Relaxed point defects in CeMgZr3N6 (P21/m)

Each is one defect in a periodic cell, named by the atoms that it adds and removes. Nearby atoms may have rearranged, and its site needn't be the most stable one. Unless it was free, the lattice is the bulk crystal's, which may come from another functional.

One N vacancy (Ce12Mg12N71Zr36, net moment 1 μB), relaxed in r2SCAN:
131
Lattice="-8.0199 0 5.3031 -4.7952 0 15.9362 0 16.1927 0" pbc="T T T"
N -0.006 8.102 0.003
N -0.006 16.187 0.003
Mg -1.606 8.84 1.416
Mg -1.606 15.449 1.416
N -1.629 1.411 2.415
N -1.629 6.685 2.415
N -3.23 9.42 2.932
N -3.23 14.869 2.932
N -4.788 12.145 3.283
N -1.609 12.145 3.307
Ce -4.83 4.048 3.647
Ce -1.593 4.048 3.614
Zr -3.079 0.716 3.816
Zr -3.079 7.38 3.816
Zr -4.796 10.246 4.274
Zr -1.605 10.235 4.255
Zr -4.796 14.043 4.274
Zr -1.605 14.054 4.255
N -6.387 2.616 4.927
N -3.215 2.567 4.903
N -6.387 5.48 4.927
N -3.215 5.529 4.903
N -4.805 8.103 5.313
N -4.805 16.186 5.313
N -6.42 10.682 5.708
N -3.2 10.719 5.696
N -6.42 13.607 5.708
N -3.2 13.57 5.696
Zr -4.821 1.837 6.178
Zr -4.821 6.259 6.178
Zr -7.983 2.142 6.38
Zr -7.983 5.955 6.38
Mg -3.179 8.872 6.749
Mg -3.179 15.417 6.749
Zr -6.519 8.88 6.774
Zr -6.519 15.409 6.774
Ce -8.031 12.145 6.975
Ce -4.787 12.145 7.001
N -7.956 4.048 7.318
N -6.366 1.328 7.672
N -3.264 1.42 7.709
N -3.264 6.676 7.709
N -6.366 6.769 7.672
N -4.839 9.439 8.247
N -7.98 9.485 8.204
N -7.98 14.804 8.204
N -4.839 14.85 8.247
N -6.397 12.145 8.608
N -3.205 12.145 8.633
Ce -6.468 4.048 9.093
Ce -3.158 4.048 9.081
Mg -7.996 0.738 9.2
Zr -4.768 0.736 9.19
Mg -7.996 7.359 9.2
Zr -4.768 7.36 9.19
Zr -6.383 10.23 9.624
Zr -3.202 10.211 9.557
Zr -6.383 14.059 9.624
Zr -3.202 14.078 9.557
N -7.989 2.642 10.211
N -4.794 2.576 10.227
N -7.989 5.454 10.211
N -4.794 5.521 10.227
N -9.608 0.004 10.605
N -6.409 0.004 10.629
N -9.608 8.093 10.605
N -6.409 8.093 10.629
N -8.026 10.675 11.028
N -4.793 10.718 11.018
N -8.026 13.614 11.028
N -4.793 13.571 11.018
Zr -9.643 2.136 11.7
Zr -6.421 2.088 11.669
Zr -9.643 5.96 11.7
Zr -6.421 6.008 11.669
Zr -8.059 8.818 12.044
Zr -8.059 15.471 12.044
Mg -4.798 8.835 12.054
Mg -4.798 15.454 12.054
Ce -9.626 12.145 12.301
Ce -6.387 12.145 12.308
N -9.652 4.048 12.619
N -6.425 4.048 12.622
N -7.999 1.347 12.999
N -4.832 1.394 13.045
N -7.999 6.749 12.999
N -4.832 6.703 13.045
N -9.58 9.478 13.515
N -9.58 14.811 13.515
N -6.43 9.431 13.556
N -6.43 14.858 13.556
N -7.992 12.145 13.919
N -4.802 12.145 13.932
Ce -8.019 4.048 14.219
Ce -4.796 4.048 14.247
Mg -9.619 0.737 14.502
Zr -6.364 0.717 14.541
Mg -9.619 7.36 14.502
Zr -6.364 7.38 14.541
Zr -7.995 10.22 14.905
Zr -4.804 10.224 14.858
Zr -7.995 14.07 14.905
Zr -4.804 14.065 14.858
N -9.644 2.641 15.528
N -6.383 2.585 15.53
N -9.644 5.456 15.528
N -6.383 5.511 15.53
N -11.214 0.003 15.928
N -8.002 0.014 15.927
N -11.214 8.093 15.928
N -8.002 8.083 15.927
N -9.617 10.675 16.334
N -6.397 10.72 16.324
N -9.617 13.614 16.334
N -6.397 13.569 16.324
Zr -8.021 2.141 16.933
Zr -8.021 5.956 16.933
Zr -11.219 2.1 17.027
Zr -11.219 5.996 17.027
Zr -9.651 8.82 17.352
Zr -9.651 15.469 17.352
Ce -11.224 12.145 17.584
Ce -7.977 12.145 17.584
N -11.211 4.048 17.932
N -8.011 4.048 17.944
N -9.569 1.333 18.297
N -9.569 6.764 18.297
N -11.167 9.477 18.836
N -11.167 14.812 18.836
Mg -11.24 0.703 19.784
Mg -11.24 7.393 19.784
